Relaxed structures: In0.75Ga0.25As/In0.5Al0.5As on In0.5Al0.5As(001)

Each layer is strained to the substrate's lattice, and an alloy is one quasirandom cell.

A superlattice of the two layers (Al12As48Ga5In31), relaxed in r2SCAN:
96
Lattice="8.3099 0 0 0 8.3099 0 0 0 35.8381" pbc="T T T"
In 4.167 8.288 0.724
Ga 4.169 4.177 0.761
In 8.301 4.179 0.773
In 8.3 8.284 0.761
As 2.193 4.189 2.221
As 6.121 4.164 2.239
As 2.1 8.278 2.299
As 6.212 8.301 2.315
In 2.147 2.097 3.804
In 6.169 2.096 3.832
In 2.15 6.213 3.888
In 6.171 6.213 3.858
As 0.008 2.088 5.285
As 8.298 6.226 5.347
As 4.152 2.079 5.5
As 4.183 6.233 5.56
Ga 4.17 0.025 6.898
In 8.285 0.027 6.878
Ga 4.172 4.132 6.892
In 8.286 4.132 6.875
As 2.177 0.002 8.309
As 2.17 4.152 8.285
As 6.123 0.099 8.398
As 6.134 4.06 8.375
In 2.126 2.091 9.864
Ga 6.168 2.095 9.858
In 2.139 6.218 9.862
In 6.177 6.221 9.862
As 8.206 2.076 11.245
As 0.005 6.239 11.347
As 4.247 2.162 11.405
As 4.157 6.144 11.507
In 4.171 0.027 12.929
In 8.291 0.032 12.882
Ga 4.175 4.128 12.891
In 8.295 4.128 12.87
As 2.182 4.114 14.327
As 6.132 4.143 14.356
As 2.064 0.031 14.459
As 6.245 0.008 14.489
In 2.115 6.189 15.935
In 2.116 2.115 16.021
In 6.2 2.117 16.001
In 6.2 6.19 15.973
As 8.298 2.191 17.542
As 0.011 6.114 17.483
As 4.146 6.231 17.593
As 4.174 2.078 17.653
Al 4.167 4.175 18.959
Al 8.294 4.174 18.958
Al 4.169 8.289 18.965
In 8.289 8.289 18.961
As 2.077 4.158 20.265
As 6.23 4.251 20.338
As 2.185 0 20.379
As 6.118 8.214 20.453
In 2.118 2.117 21.897
In 6.199 2.113 21.883
In 2.114 6.197 21.897
Al 6.2 6.197 21.859
As 8.194 6.228 23.276
As 0 2.075 23.403
As 4.279 6.117 23.391
As 4.162 2.184 23.519
Al 4.191 4.189 24.911
In 8.269 4.191 24.913
In 4.194 8.269 24.907
In 8.267 8.267 24.91
As 2.184 4.27 26.319
As 6.119 4.158 26.438
As 2.077 8.202 26.43
As 6.23 0.001 26.55
In 2.115 2.112 27.829
Al 6.2 2.109 27.837
Al 2.111 6.202 27.823
Al 6.202 6.204 27.83
As 0 6.121 29.121
As 8.202 2.181 29.237
As 4.158 6.232 29.235
As 4.27 2.076 29.352
Al 4.188 4.189 30.642
Al 8.275 4.189 30.631
In 8.27 8.27 30.646
Al 4.19 8.274 30.654
As 2.074 4.163 31.911
As 6.234 4.276 32.041
As 2.183 8.308 32.036
As 6.118 8.195 32.166
In 2.114 2.124 33.543
In 6.205 2.119 33.553
In 2.111 6.192 33.56
Al 6.203 6.192 33.589
As 8.22 6.227 34.983
As 0.01 2.08 35.069
As 4.248 6.115 35.082
As 4.154 2.194 35.166
